Relaxed crystal structures

Y(OH)S (P21/m), relaxed in r2SCAN:
{"group": "P2_1/m", "cell": {"a": 5.456, "b": 3.923, "c": 6.329, "beta": 113.62}, "sites": [["Y", "2e", 0.1495, 0.25, 0.2852], ["O", "2e", 0.8195, 0.25, 0.9096], ["H", "2e", 0.636, 0.25, 0.8955], ["S", "2e", 0.6934, 0.25, 0.3682]]}

Y(OH)S (Pnma), relaxed in r2SCAN:
{"group": "Pnma", "cell": {"a": 6.517, "b": 3.684, "c": 9.238}, "sites": [["Y", "4c", 0.2058, 0.25, 0.1094], ["S", "4c", 0.4698, 0.25, 0.8214], ["O", "4c", 0.8621, 0.25, 0.0302], ["H", "4c", 0.742, 0.25, 0.0925]]}
